Crystal record: Ba2PbSc4O9 (R-3m)

This crystal was modelled from Ba3Sc4O9 (R-3m; itself a constructed crystal) by replacing 33.3% of the Ba by Pb in an ordered pattern.

The geometry is from HSE06 (VASP, 520 eV cutoff) under symmetry constraints. Values from r2SCAN (VASP) and the machine-learned potential MACE-MPA-0+D3(BJ) follow a separate relaxation.

Computing times, on virtual CPUs of a shared Intel Xeon server
Method | k-points | One run
HSE06 (VASP) | 2×2×2 | 5.9 min on 12 CPUs
r2SCAN (VASP) | 5×5×5 | 4 min on 4 CPUs
mBJ (VASP) | 5×5×5 | 8 min on 2 CPUs
B1WC (VASP) | 3×3×3 | 10 min on 16 CPUs
MACE-MPA-0+D3(BJ) | n/a | under 1 s on 1 CPU
One run is the wall time to compute the 16-atom cell from scratch, at fixed geometry with those k-points, plus any analysis of its bands, orbitals and charges, which differs between methods. Semilocal runs correct the energies, forces and stresses of HSE06 (VASP) for a coarse k-mesh, and a single run's time leaves them out.

A machine-learned potential finds that this structure, once disturbed, distorts and gains at least 18 meV per atom. Spin-orbit coupling is left out of the properties listed below, though the crystal holds Pb. The HSE06 k-mesh is coarse, which can put its gap about 0.1 eV off.

The crystal is trigonal (R-3m). Its primitive cell in POSCAR format:
Ba2PbSc4O9
1.0
2.8778 4.9844 0
-2.8778 4.9844 0
0 -3.3229 7.9548
O Sc Pb Ba
9 4 1 2
Direct
0.5 0.5 0
0 0.5 0
0.5 0 0
0.9381 0.455 0.3312
0.0619 0.545 0.6688
0.9381 0.9381 0.3312
0.0619 0.0619 0.6688
0.455 0.9381 0.3312
0.545 0.0619 0.6688
0.1572 0.1572 0.4717
0.8428 0.8428 0.5283
0.2818 0.2818 0.8453
0.7182 0.7182 0.1547
0 0 0
0.4202 0.4202 0.2607
0.5798 0.5798 0.7393

Property | HSE06 | r2SCAN | MACE-MPA-0+D3(BJ)
Band gap (eV) | 4.26 | 3.41 | n/a
Formation energy (eV/atom) | −3.119 | −3.272 | −3.194
Volume per atom (Å³) | 14.26 | 14.34 | 14.38
Bulk modulus (GPa) | n/a | n/a | 131
Harmonic-mean electron mass (m_e) | n/a | 0.567 | n/a

In HSE06 the gap is indirect; the valence edge is mainly O p; the conduction edge is mainly Pb p.

At 0 K, MACE-MPA-0+D3(BJ) finds it unstable, with imaginary vibration at the zone centre (down to 139i cm⁻¹).